Relaxed surfaces of Cs2PdI2Cl4 (I4/mmm)

Miller indices refer to the conventional cell with roughly a = 8.1 Å, c = 9.0 Å. A slab's termination, or an adsorbate's site, needn't be the most stable one. Unless it was free, the lattice is the bulk crystal's, which may come from another functional.

A (101) slab (12 Cl, 6 Cs, 6 I and 3 Pd atoms), relaxed in r2SCAN+rVV10 with the first 13 atoms held:
27
Lattice="7.2178 0 0 2.6928 6.6967 0 0 0 33.7231" pbc="T T F"
I 0.966 0.652 13.617
Cs 5.441 3.677 14.148
Cl 4.524 0.156 14.431
Cl 1.832 4.14 14.431
Pd 9.05 6.115 15.637
Cl 6.357 1.394 16.844
Cl 3.665 5.378 16.844
Cs 2.748 1.857 17.127
I 7.224 4.881 17.658
I 5.491 3.71 19.575
Cs 0.056 0.038 20.106
Cl 3.665 0.5 20.389
Cl 1.831 3.213 20.389
Cs 1.018 0.688 8.388
Cl 4.534 1.032 8.425
Cl 2.649 3.821 8.425
Pd 4.455 3.01 9.659
Cl 6.341 2.337 10.81
Cl 4.534 5.011 10.81
Cs 8.154 5.51 11.222
I 2.725 1.841 11.684
Pd 3.678 2.486 21.585
Cl 5.527 1.733 22.76
Cl 3.67 4.481 22.76
Cs 7.209 4.871 23.03
I 2.013 1.36 23.784
I 0.341 0.231 25.67

A (100) slab (12 Cl, 6 Cs, 6 I and 3 Pd atoms), relaxed in r2SCAN+rVV10:
27
Lattice="8.0822 0 0 0 8.8172 0 0 0 27.7364" pbc="T T F"
Cl 1.681 0 8.27
Cl 6.401 0 8.27
I 0 2.999 9.582
I 0 5.819 9.582
Pd 0 0 9.864
Cs 4.041 2.092 9.967
Cs 4.041 6.725 9.967
Cl 1.627 0 11.521
Cl 6.455 0 11.521
Cl 2.402 4.409 12.224
Cl 5.68 4.409 12.224
I 4.041 1.409 13.868
Cs 0 2.213 13.868
Pd 4.041 4.409 13.868
Cs 0 6.604 13.868
I 4.041 7.408 13.868
Cl 2.402 4.409 15.513
Cl 5.68 4.409 15.513
Cl 1.627 0 16.215
Cl 6.455 0 16.215
Cs 4.041 2.092 17.769
Cs 4.041 6.725 17.769
Pd 0 0 17.872
I 0 2.999 18.155
I 0 5.819 18.155
Cl 1.681 0 19.466
Cl 6.401 0 19.466

A (101) slab (24 Cl, 12 Cs, 12 I and 6 Pd atoms), relaxed in r2SCAN+rVV10 with the first 26 atoms held:
54
Lattice="7.2178 0 0 1.8323 13.3934 0 0 0 34.2538" pbc="T T F"
I 5.491 6.044 14.148
I 2.798 12.741 14.148
Cs 2.748 3.02 14.679
Cs 7.273 9.717 14.679
Cl 6.357 2.557 14.961
Cl 1.831 6.541 14.961
Cl 3.665 9.254 14.961
Cl 6.357 13.238 14.961
Pd 6.357 0.581 16.168
Pd 3.665 7.278 16.168
Cl 0.973 1.319 17.375
Cl 3.665 5.302 17.375
Cl 5.498 8.015 17.375
Cl 8.19 11.999 17.375
Cs 7.273 4.84 17.658
Cs 4.581 11.536 17.658
I 4.531 1.815 18.188
I 1.839 8.512 18.188
I 2.798 2.987 20.106
I 7.323 9.683 20.106
Cs 4.581 6.659 20.636
Cs 1.888 13.356 20.636
Cl 6.357 3.483 20.919
Cl 0.972 6.196 20.919
Cl 3.664 10.18 20.919
Cl 5.497 12.893 20.919
I 3.542 2.55 8.301
Cs 5.472 5.955 8.899
Cs 2.927 12.786 8.868
Cl 7.177 2.903 9.01
Cl 1.807 5.718 9.041
Cl 4.48 9.557 9.002
Cl 6.394 12.298 8.978
Pd 1.822 3.676 10.192
Pd 6.293 10.352 10.232
Cl 1.802 1.708 11.439
Cl 6.362 8.35 11.389
Cl 8.192 11.037 11.358
Cl 3.621 4.431 11.482
Cs 5.403 1.205 11.672
Cs 2.76 7.912 11.757
I 7.304 4.809 12.184
I 4.583 11.537 12.206
Pd 5.497 10.913 22.129
Pd 0.977 4.227 22.156
Cl 1.026 2.193 23.275
Cl 2.877 4.966 23.292
Cl 5.469 8.914 23.309
Cl 7.347 11.665 23.303
Cs 1.756 8.531 23.523
Cs 4.562 1.832 23.565
I 6.525 5.317 24.055
I 3.829 12.057 24.297
I 2.148 13.167 26.195

A (213) slab (20 Cl, 10 Cs, 10 I and 5 Pd atoms), relaxed in r2SCAN+rVV10 with the first 19 atoms held:
45
Lattice="7.2178 0 0 -2.6928 17.4967 0 0 0 29.1282" pbc="T T F"
Cl 6.357 5.421 12.318
Cs 2.748 4.889 12.426
Cl 1.831 13.704 12.751
Cl 0.973 7.971 13.242
Cs 0.056 16.786 13.566
Cl 3.665 16.254 13.674
I 5.491 2.313 14.097
Pd 3.665 13.986 14.136
I 4.531 8.162 14.176
Cl 3.665 11.717 14.598
Cs 0.056 11.186 14.706
Cl 1.831 2.504 15.031
Cl -1.72 14.268 15.522
Cs 0.056 5.586 15.847
Cl 3.665 5.054 15.955
Pd 3.665 2.786 16.417
I 2.798 8.61 16.378
I 1.839 14.458 16.456
Cl 3.665 0.517 16.879
Cl -0.041 1.278 8.229
Cl 1.883 3.837 9.133
Cs 5.582 4.194 9.166
I -0.199 13.136 9.542
Pd 1.79 1.559 9.625
Cl -0.819 16.777 10.003
Cs 2.848 16.369 10.16
Cl 4.543 7.363 10.413
Cl 3.697 1.779 10.914
Cl -0.788 9.943 11.358
Cs 2.868 10.268 11.399
I -1.854 13.544 11.716
I 0.069 1.892 11.894
Pd -0.881 7.691 11.877
Cs -0.023 0.171 16.95
Cl -0.879 8.749 17.344
Cl 5.508 3.104 17.787
Cs 4.491 11.638 18.133
Cl 0.946 11.277 18.226
Pd 1.03 8.996 18.63
I 0.289 14.894 18.696
I 2.013 3.041 18.871
Cl 0.949 6.735 19.122
Cs 4.483 6.3 19.202
Cl 2.861 9.271 20.029
I 0.323 3.415 21.03

A (301) slab (16 Cl, 8 Cs, 8 I and 4 Pd atoms), relaxed in r2SCAN+rVV10 with the first 13 atoms held:
36
Lattice="8.0822 0 0 4.0411 13.8295 0 0 0 27.378" pbc="T T F"
Cs 4.041 3.963 11.688
Pd 8.082 6.071 12.332
Cs 4.041 8.179 12.976
I 8.082 8.93 13.206
Cl 2.404 1.152 13.343
Cl 5.678 1.152 13.343
Cl 1.637 5.592 13.898
Cl 6.445 5.592 13.898
I 8.082 11.644 14.035
Cs 4.041 12.395 14.264
Pd 4.041 0.674 14.909
Cs 8.082 2.782 15.553
I 4.041 3.533 15.782
Cl 5.721 11.74 8.21
Cl 10.444 11.74 8.21
Cs 8.082 9.249 9.262
Pd 4.041 11.42 9.764
I 8.082 0.362 10.424
Cs 8.082 13.306 10.51
Cl 6.403 6.548 10.779
Cl 9.761 6.548 10.779
I 8.082 3.142 11.146
Cl 5.664 10.894 11.334
Cl 10.501 10.894 11.334
Cl 5.669 9.662 15.902
Cl 10.496 9.662 15.902
Cl 2.38 0.194 16.449
Cl 5.702 0.194 16.449
Cs 8.082 7.247 16.72
I 4.041 6.182 16.814
Pd 4.041 9.156 17.477
Cs 8.082 11.36 18.057
I 4.041 11.887 18.625
Cl 5.72 8.673 18.992
Cl 10.444 8.673 18.992
I 8.082 0.718 19.416

A (112) slab (12 Cl, 6 Cs, 6 I and 3 Pd atoms), relaxed in r2SCAN+rVV10:
27
Lattice="7.2178 0 0 0 11.43 0 0 0 26.1896" pbc="T T F"
Cl 7.195 0 8.223
I 2.479 5.715 8.403
Cl 1.889 2.308 9.611
Cl 1.889 9.122 9.611
Pd 1.806 0 9.656
Cs 5.557 2.681 9.659
Cs 5.557 8.749 9.659
I 0.885 5.715 10.655
Cl 3.711 0 10.971
Cl 4.519 5.715 11.685
I 0.05 0 11.966
Cs 2.748 2.766 13.095
Cl 6.357 3.406 13.095
Pd 6.357 5.715 13.095
Cl 6.357 8.024 13.095
Cs 2.748 8.664 13.095
I 5.446 0 14.224
Cl 0.978 5.715 14.505
Cl 1.785 0 15.218
I 4.612 5.715 15.535
Pd 3.691 0 16.533
Cs 7.158 2.681 16.53
Cs 7.158 8.749 16.53
Cl 3.607 2.308 16.578
Cl 3.607 9.122 16.578
I 3.018 5.715 17.787
Cl 5.52 0 17.967

A (110) slab (12 Cl, 6 Cs, 6 I and 3 Pd atoms), relaxed in r2SCAN+rVV10:
27
Lattice="7.2178 0 0 -1.8323 6.9814 0 0 0 33.525" pbc="T T F"
Cs -0.916 3.491 8.68
Cl 2.693 3.491 8.731
I 0.921 1.077 10.977
I 4.464 5.904 10.977
Cl 4.504 2.057 11.122
Pd 2.693 3.491 11.07
Cl 0.881 4.925 11.122
Cl 2.693 3.491 13.38
Cs 3.609 0 13.929
Cs -0.916 3.491 13.909
Cl 0 0 14.444
Pd 0 0 16.762
Cl 5.39 1.418 16.762
I 1.825 2.369 16.762
I 3.561 4.613 16.762
Cl -0.004 5.563 16.762
Cl 0 0 19.081
Cs 3.609 0 19.596
Cs -0.916 3.491 19.616
Cl 2.693 3.491 20.145
Cl 4.504 2.057 22.403
Cl 0.881 4.925 22.403
I 0.921 1.077 22.548
Pd 2.693 3.491 22.455
I 4.464 5.904 22.548
Cs -0.916 3.491 24.845
Cl 2.693 3.491 24.794

A (312) slab (20 Cl, 10 Cs, 10 I and 5 Pd atoms), relaxed in r2SCAN+rVV10 with the first 21 atoms held:
45
Lattice="7.2178 0 0 3.5532 18.0445 0 0 0 28.8075" pbc="T T F"
Cs 5.441 0.028 12.193
Cs 3.609 9.05 12.193
Pd 2.693 13.561 12.193
Cl 1.832 0.371 12.612
I 3.658 3.67 12.904
Cl 4.526 12.467 13.088
Cl 7.217 2.932 13.508
I 8.085 11.73 13.692
Cl 9.911 15.028 13.984
Pd 1.832 1.838 14.404
Cs 8.134 6.349 14.404
Cs 6.302 15.371 14.404
Cl 4.525 6.693 14.823
I 6.351 9.991 15.115
Cl 3.665 0.744 15.299
Cl 2.692 9.253 15.719
I 0.006 0.006 15.903
Cl 1.832 3.304 16.195
Cs 5.441 3.648 16.615
Pd 4.525 8.159 16.615
Cs 3.609 12.67 16.615
Cl 7.124 5.844 8.286
I 5.899 17.142 9.075
Cl 5.324 8.491 9.154
Cs 1.095 3.214 10.126
Pd 7.083 7.296 10.069
Cs 6.385 11.748 10.087
Cl 2.709 12.068 10.407
I 4.313 15.371 10.538
Cl 1.783 6.329 10.948
Cl 8.051 14.657 11.333
I 5.381 5.48 11.391
Cl 7.176 8.823 11.811
Cl 7.259 12.897 16.997
I 9.054 16.24 17.416
Cl 6.385 7.063 17.474
Cl 5.434 15.391 17.859
I 2.905 6.35 18.269
Cl 4.508 9.653 18.4
Cs 2.569 0.461 18.682
Cs 8.05 9.972 18.721
Pd 7.353 14.425 18.738
I 1.319 4.578 19.733
Cl 9.112 13.23 19.654
Cl 7.312 15.877 20.522

A (101) slab (24 Cl, 12 Cs, 12 I and 6 Pd atoms), relaxed in r2SCAN+rVV10:
54
Lattice="8.0822 0 0 0 11.961 0 0 0 36.1715" pbc="T T F"
I 0 2.5 8.032
I 0 4.494 9.963
Cs 4.041 4.689 10.695
Cs 0 10.794 10.77
Cl 2.385 1.565 10.915
Cl 5.697 1.565 10.915
Cl 1.685 7.683 10.898
Cl 6.397 7.683 10.898
Pd 0 6.552 12.048
Pd 4.041 0.541 12.167
Cl 1.621 5.41 13.241
Cl 6.461 5.41 13.241
Cl 2.413 11.327 13.313
Cl 5.669 11.327 13.313
Cs 0 2.15 13.588
Cs 4.041 8.087 13.656
I 4.041 2.647 14.078
I 0 8.725 14.21
I 4.041 4.786 15.998
I 0 10.849 16.121
Cs 0 5.383 16.591
Cs 4.041 11.37 16.591
Cl 1.639 2.155 16.868
Cl 6.443 2.155 16.868
Cl 2.402 8.117 16.892
Cl 5.68 8.117 16.892
Pd 0 1.032 18.058
Pd 4.041 7.026 18.113
Cl 2.402 5.902 19.303
Cl 5.68 5.902 19.303
Cl 1.639 11.902 19.279
Cl 6.443 11.902 19.279
Cs 4.041 2.675 19.58
Cs 0 8.649 19.58
I 4.041 9.169 20.05
I 0 3.272 20.173
I 4.041 11.294 21.962
I 0 5.41 22.093
Cs 0 11.931 22.515
Cs 4.041 5.907 22.583
Cl 2.42 2.647 22.931
Cl 5.662 2.647 22.931
Cl 1.628 8.692 22.858
Cl 6.454 8.692 22.858
Pd 0 7.517 24.005
Pd 4.041 1.505 24.124
Cl 2.356 0.375 25.273
Cl 5.726 0.375 25.273
Cl 1.656 6.492 25.256
Cl 6.426 6.492 25.256
Cs 4.041 9.225 25.402
Cs 0 3.369 25.476
I 4.041 3.563 26.209
I 4.041 5.557 28.139
